Relaxed surfaces of Ga2Ge2O7 (P21/c)

Miller indices refer to the conventional cell with roughly a = 5.0 Å, b = 9.8 Å, c = 5.7 Å, beta = 103.1°. A slab's termination, or an adsorbate's site, needn't be the most stable one. Unless it was free, the lattice is the bulk crystal's, which may come from another functional.

A (100) slab (12 Ga, 12 Ge and 42 O atoms), relaxed in r2SCAN:
66
Lattice="5.583 0 0 0 9.6891 0 0 0 27.7285" pbc="T T F"
O 0.318 2.108 6.739
O 3.11 2.737 6.739
O 2.326 0.077 7.321
O 5.117 4.767 7.321
Ge 1.858 1.736 7.454
Ge 4.65 3.109 7.454
Ga 4.752 5.811 8.747
Ga 1.961 8.722 8.747
O 1.117 7.007 8.757
O 3.909 7.526 8.757
O 1.832 2.253 9.192
O 4.624 2.592 9.192
O 3.255 4.961 9.456
O 0.464 9.573 9.456
Ge 1.883 5.873 9.863
Ge 4.674 8.66 9.863
O 0.44 4.863 10.093
O 3.231 9.671 10.093
Ga 3.306 1.875 10.357
Ga 0.514 2.97 10.357
O 2.237 6.841 11.318
O 5.029 7.693 11.318
O 4.909 1.948 11.582
O 2.118 2.897 11.582
O 4.056 4.856 12.386
Ga 3.906 6.663 12.432
Ga 1.115 7.871 12.432
O 1.265 9.678 12.386
Ge 5.564 0.985 12.949
Ge 2.772 3.859 12.949
O 5.515 6.995 13.62
O 2.723 7.539 13.62
O 4.454 0 13.864
O 1.663 4.845 13.864
O 0.602 2.151 14.108
O 3.393 2.694 14.108
Ge 0.553 5.83 14.78
Ge 3.344 8.704 14.78
O 2.06 0.011 15.343
Ga 2.21 1.818 15.297
Ga 5.002 3.026 15.297
O 4.852 4.833 15.343
O 1.207 6.792 16.146
O 3.999 7.741 16.146
O 3.879 1.996 16.41
O 1.088 2.848 16.41
Ga 2.811 6.72 17.371
Ga 0.019 7.814 17.371
O 0.094 0.018 17.635
O 2.886 4.826 17.635
Ge 4.234 1.029 17.865
Ge 1.442 3.816 17.865
O 2.861 0.116 18.272
O 0.07 4.728 18.272
O 4.285 7.097 18.536
O 1.493 7.436 18.536
Ga 1.364 0.967 18.981
O 5 2.163 18.971
O 2.208 2.682 18.971
Ga 4.156 3.878 18.981
Ge 4.258 6.58 20.275
Ge 1.467 7.953 20.275
O 3.791 4.922 20.407
O 0.999 9.612 20.407
O 0.216 6.952 20.989
O 3.007 7.581 20.989
